Relaxed structures: P-43m Cu3TaS4(100) on P4mm BaTiO3(100)

2 cells of Cu3TaS4(100) on 4 of BaTiO3(100), with [011] along [010]; the film is strained by +4.8% and +3.2% in the plane and −1.1% along its normal. The learned potential PET-MAD placed the film on the substrate, for up to three pairs of terminations. DFT then relaxed up to 6 Å on each side of the interface, with the rest of the substrate held and the rest of the film rigid, and the same atoms of each slab alone.

The interface (20 Ba, 24 Cu, 60 O, 32 S, 8 Ta and 20 Ti atoms), relaxed in r2SCAN+rVV10:
164
Lattice="7.9523 0 0 0 8.0758 0 0 0 56" pbc="T T F"
O 0.096 1.929 7.619
O 4.073 1.929 7.619
O 2.035 3.887 7.641
O 6.011 3.887 7.641
O 0.096 5.967 7.619
O 4.073 5.967 7.619
O 2.035 7.925 7.641
O 6.011 7.925 7.641
Ti 1.912 2.096 7.751
Ti 5.888 2.096 7.751
Ti 1.912 6.134 7.751
Ti 5.888 6.134 7.751
Ba 3.957 0.009 9.552
Ba 7.934 0.009 9.552
O 2.011 1.966 9.631
O 5.987 1.966 9.631
Ba 3.957 4.047 9.552
Ba 7.934 4.047 9.552
O 2.011 6.004 9.631
O 5.987 6.004 9.631
O 0.048 1.962 11.619
O 4.024 1.962 11.619
Ti 1.919 2.101 11.636
Ti 5.895 2.101 11.636
O 2.007 3.935 11.621
O 5.984 3.935 11.621
O 0.048 6 11.619
O 4.024 6 11.619
Ti 1.919 6.139 11.636
Ti 5.895 6.139 11.636
O 2.007 7.973 11.621
O 5.984 7.973 11.621
Ba 0 0.013 13.604
Ba 3.976 0.013 13.604
O 1.988 1.974 13.604
O 5.964 1.974 13.604
Ba 0 4.051 13.604
Ba 3.976 4.051 13.604
O 1.988 6.012 13.604
O 5.964 6.012 13.604
O 0 1.974 15.592
O 3.976 1.974 15.592
Ti 1.988 2.087 15.592
Ti 5.964 2.087 15.592
O 1.988 3.953 15.592
O 5.964 3.953 15.592
O 0 6.012 15.592
O 3.976 6.012 15.592
Ti 1.988 6.125 15.592
Ti 5.964 6.125 15.592
O 1.988 7.991 15.592
O 5.964 7.991 15.592
Ba 0 0.013 17.581
Ba 3.976 0.013 17.581
O 1.988 1.974 17.581
O 5.964 1.974 17.581
Ba 0 4.051 17.581
Ba 3.976 4.051 17.581
O 1.988 6.012 17.581
O 5.964 6.012 17.581
O 0 1.974 19.569
O 3.976 1.974 19.569
Ti 1.988 2.087 19.569
Ti 5.964 2.087 19.569
O 1.988 3.953 19.569
O 5.964 3.953 19.569
O 0 6.012 19.569
O 3.976 6.012 19.569
Ti 1.988 6.125 19.569
Ti 5.964 6.125 19.569
O 1.988 7.991 19.569
O 5.964 7.991 19.569
O 5.972 1.973 21.53
Ba 3.983 4.058 21.541
Ba 7.933 4.059 21.54
O 1.993 6.008 21.531
O 5.969 6.011 21.529
Ba 3.983 8.074 21.54
Ba 7.934 8.073 21.539
O 1.994 1.979 21.588
Ti 1.948 2.067 23.509
O 0.037 1.978 23.585
O 3.983 1.977 23.584
Ti 5.92 2.059 23.611
O 1.994 3.945 23.593
O 5.969 3.974 23.568
O 0.013 6.023 23.552
O 3.989 6.023 23.551
Ti 1.962 6.119 23.602
Ti 5.938 6.101 23.579
O 1.994 8.024 23.595
O 5.97 8.013 23.564
O 5.969 6.013 25.447
O 5.975 1.966 25.465
Ba 3.995 4.089 25.49
Ba 7.911 4.086 25.487
O 1.995 5.998 25.451
Ba 4.001 8.044 25.495
Ba 7.905 8.047 25.493
O 1.998 1.966 25.573
Cu 1.979 2.027 27.384
S 0.091 2.058 28.639
S 3.876 2.058 28.64
S 0.004 6.1 28.631
S 3.963 6.099 28.631
Ta 5.96 6.1 29.781
Cu 0.041 4.142 29.936
Cu 3.927 4.141 29.937
Cu 0.042 8.057 29.939
Cu 3.926 8.058 29.937
Ta 1.984 2.063 29.97
S 5.96 4.223 31.144
S 5.959 7.975 31.146
S 1.984 0.145 31.257
S 1.983 3.983 31.255
Cu 5.96 6.099 32.543
Cu 1.984 2.065 32.627
S 0.085 2.053 33.984
S 3.883 2.072 33.983
S 4.061 6.091 33.984
S 7.859 6.11 33.983
Cu 3.974 0.042 35.275
Cu 7.945 0.042 35.296
Ta 1.984 2.058 35.289
Cu 3.969 4.08 35.296
Cu 7.95 4.08 35.275
Ta 5.96 6.096 35.289
S 1.993 0.156 36.594
S 1.97 3.962 36.594
S 5.969 4.194 36.594
S 5.946 8 36.594
Cu 1.981 2.06 37.983
Cu 5.957 6.098 37.983
S 0.085 2.053 39.372
S 3.883 2.072 39.371
S 4.061 6.091 39.372
S 7.859 6.11 39.371
Cu 3.974 0.042 40.663
Cu 7.945 0.042 40.684
Ta 1.984 2.058 40.677
Cu 3.969 4.08 40.684
Cu 7.95 4.08 40.663
Ta 5.96 6.096 40.677
S 1.993 0.156 41.982
S 1.97 3.962 41.982
S 5.969 4.194 41.982
S 5.946 8 41.982
Cu 5.946 6.096 43.332
Cu 1.975 2.06 43.414
S 4.051 6.101 44.706
S 7.854 6.1 44.702
S 0.105 2.063 44.821
S 3.851 2.062 44.818
Cu 0.049 4.148 46.014
Cu 3.913 4.141 46.016
Ta 5.955 6.102 45.994
Cu 0.053 8.053 46.018
Cu 3.908 8.06 46.014
Ta 1.979 2.063 46.184
S 1.978 0.063 47.309
S 1.977 4.064 47.303
S 5.956 4.191 47.339
S 5.952 8.016 47.333
Cu 5.943 6.105 48.505

The strained slab of P-43m Cu3TaS4(100) alone (24 Cu, 32 S and 8 Ta atoms), relaxed in r2SCAN+rVV10:
64
Lattice="7.9523 0 0 0 8.0758 0 0 0 34.56" pbc="T T F"
Cu 1.98 2.048 6.74
S 0.074 2.052 7.912
S 3.886 2.053 7.912
S 3.968 6.092 7.948
S 7.944 6.091 7.947
Ta 5.956 6.091 9.093
Cu 0.044 4.137 9.233
Cu 3.914 4.139 9.237
Cu 0.046 8.044 9.236
Cu 3.915 8.046 9.235
Ta 1.98 2.054 9.264
S 1.979 3.965 10.55
S 5.956 4.206 10.454
S 5.956 7.977 10.454
S 1.981 0.143 10.552
Cu 5.956 6.092 11.846
Cu 1.979 2.055 11.916
S 0.081 2.045 13.281
S 3.879 2.065 13.28
S 4.057 6.083 13.281
S 7.855 6.103 13.28
Cu 3.97 0.035 14.573
Cu 7.941 0.034 14.594
Ta 1.98 2.051 14.586
Cu 3.965 4.072 14.594
Cu 7.947 4.073 14.573
Ta 5.956 6.089 14.586
S 1.989 0.149 15.891
S 1.966 3.955 15.891
S 5.965 4.187 15.891
S 5.942 7.992 15.891
Cu 1.977 2.052 17.28
Cu 5.953 6.09 17.28
S 0.081 2.045 18.67
S 3.879 2.065 18.669
S 4.057 6.083 18.67
S 7.855 6.103 18.669
Cu 3.97 0.035 19.961
Cu 7.941 0.034 19.982
Ta 1.98 2.051 19.974
Cu 3.965 4.072 19.982
Cu 7.947 4.073 19.961
Ta 5.956 6.089 19.974
S 1.989 0.149 21.279
S 1.966 3.955 21.28
S 5.965 4.187 21.279
S 5.942 7.992 21.28
Cu 5.942 6.088 22.63
Cu 1.971 2.053 22.712
S 4.047 6.093 24.003
S 7.85 6.093 23.999
S 0.102 2.055 24.118
S 3.847 2.055 24.116
Cu 0.045 4.141 25.311
Cu 3.909 4.133 25.313
Ta 5.95 6.094 25.291
Cu 0.049 8.045 25.315
Cu 3.904 8.052 25.311
Ta 1.975 2.056 25.482
S 1.974 0.055 26.607
S 1.973 4.057 26.6
S 5.952 4.184 26.636
S 5.948 8.009 26.63
Cu 5.939 6.098 27.802

The interface (20 Ba, 24 Cu, 60 O, 32 S, 8 Ta and 20 Ti atoms), relaxed in r2SCAN+rVV10:
164
Lattice="7.9523 0 0 0 8.0758 0 0 0 53.76" pbc="T T F"
Ba 0.01 0.02 6.839
Ba 3.986 0.02 6.839
O 1.981 1.968 6.794
O 5.957 1.968 6.794
Ba 0.01 4.058 6.839
Ba 3.986 4.058 6.839
O 1.981 6.006 6.794
O 5.957 6.006 6.794
O 3.968 1.98 8.704
O 7.944 1.98 8.704
Ti 2.004 2.074 8.687
Ti 5.98 2.074 8.687
O 1.986 3.969 8.697
O 5.962 3.969 8.697
O 3.968 6.018 8.704
O 7.944 6.018 8.704
Ti 2.004 6.112 8.687
Ti 5.98 6.112 8.687
O 1.986 8.007 8.697
O 5.962 8.007 8.697
Ba 0.004 0.014 10.744
Ba 3.98 0.014 10.744
O 1.986 1.972 10.734
O 5.962 1.972 10.734
Ba 0.004 4.052 10.744
Ba 3.98 4.052 10.744
O 1.986 6.01 10.734
O 5.962 6.01 10.734
O 0 1.974 12.704
O 3.976 1.974 12.704
Ti 1.988 2.087 12.704
Ti 5.964 2.087 12.704
O 1.988 3.953 12.704
O 5.964 3.953 12.704
O 0 6.012 12.704
O 3.976 6.012 12.704
Ti 1.988 6.125 12.704
Ti 5.964 6.125 12.704
O 1.988 7.991 12.704
O 5.964 7.991 12.704
Ba 0 0.013 14.693
Ba 3.976 0.013 14.693
O 1.988 1.974 14.693
O 5.964 1.974 14.693
Ba 0 4.051 14.693
Ba 3.976 4.051 14.693
O 1.988 6.012 14.693
O 5.964 6.012 14.693
O 0 1.974 16.681
O 3.976 1.974 16.681
Ti 1.988 2.087 16.681
Ti 5.964 2.087 16.681
O 1.988 3.953 16.681
O 5.964 3.953 16.681
O 0 6.012 16.681
O 3.976 6.012 16.681
Ti 1.988 6.125 16.681
Ti 5.964 6.125 16.681
O 1.988 7.991 16.681
O 5.964 7.991 16.681
Ba 0 0.013 18.669
Ba 3.976 0.013 18.669
O 1.988 1.974 18.669
O 5.964 1.974 18.669
Ba 0 4.051 18.669
Ba 3.976 4.051 18.669
O 1.988 6.012 18.669
O 5.964 6.012 18.669
Ti 2.051 2.1 20.637
O 3.989 6.011 20.649
Ti 1.957 6.138 20.642
O 3.938 1.97 20.66
O 7.92 1.97 20.654
Ti 6.027 2.093 20.651
O 1.987 3.941 20.652
O 5.964 3.939 20.653
O 0.015 6.01 20.651
Ti 5.932 6.14 20.652
O 1.986 7.982 20.656
O 5.957 7.984 20.652
O 5.95 1.957 22.647
O 1.973 6.004 22.638
O 5.952 6.009 22.637
Ba 0.007 0.004 22.674
Ba 3.987 0.004 22.718
O 1.957 1.975 22.653
Ba 0.002 4.053 22.698
Ba 4.018 4.063 22.669
Ti 2.111 2.164 24.53
O 3.914 1.971 24.591
Ti 6.006 2.118 24.574
O 5.954 3.893 24.599
O 1.961 3.954 24.587
O 3.888 5.994 24.592
O 7.869 6.009 24.622
Ti 2.095 6.069 24.55
Ti 6.062 6.152 24.581
O 5.949 7.941 24.636
O 7.88 1.88 24.677
O 1.906 7.933 24.656
Cu 0.571 0.426 26.017
S 5.678 1.85 27.23
S 1.71 5.854 27.205
S 5.834 5.871 27.231
S 1.884 1.848 27.273
Ta 7.725 1.836 28.303
Ta 3.77 5.873 28.271
Cu 5.758 3.858 28.43
Cu 1.718 7.855 28.393
Cu 5.751 7.891 28.406
Cu 1.751 3.9 28.48
S 3.741 7.74 29.635
S 7.734 3.73 29.674
S 3.762 4.014 29.659
S 7.713 8.054 29.684
Cu 7.728 1.862 31.019
Cu 3.749 5.889 31.006
S 5.828 1.842 32.419
S 1.674 1.862 32.418
S 1.852 5.88 32.419
S 5.65 5.9 32.418
Ta 7.727 1.848 33.724
Cu 1.76 3.869 33.731
Cu 5.742 3.87 33.71
Ta 3.751 5.886 33.724
Cu 1.765 7.908 33.71
Cu 5.736 7.907 33.731
S 7.714 3.752 35.029
S 3.76 3.984 35.028
S 3.737 7.789 35.029
S 7.736 8.022 35.028
Cu 7.724 1.849 36.417
Cu 3.748 5.887 36.417
S 5.828 1.842 37.807
S 1.674 1.862 37.806
S 1.852 5.88 37.807
S 5.65 5.9 37.806
Ta 7.727 1.848 39.112
Cu 1.76 3.869 39.119
Cu 5.742 3.87 39.098
Ta 3.751 5.886 39.112
Cu 1.765 7.908 39.098
Cu 5.736 7.907 39.119
S 7.714 3.752 40.417
S 3.76 3.984 40.417
S 3.737 7.789 40.417
S 7.736 8.022 40.417
Cu 7.718 1.85 41.849
Cu 3.737 5.885 41.767
S 1.842 5.89 43.141
S 5.645 5.89 43.136
S 1.642 1.852 43.253
S 5.849 1.852 43.256
Cu 5.793 3.938 44.448
Ta 3.746 5.891 44.429
Cu 1.699 7.849 44.448
Cu 1.704 3.93 44.45
Cu 5.796 7.842 44.452
Ta 7.722 1.853 44.619
S 7.72 3.854 45.737
S 7.721 7.928 45.744
S 3.747 3.981 45.773
S 3.743 7.806 45.768
Cu 3.734 5.895 46.939
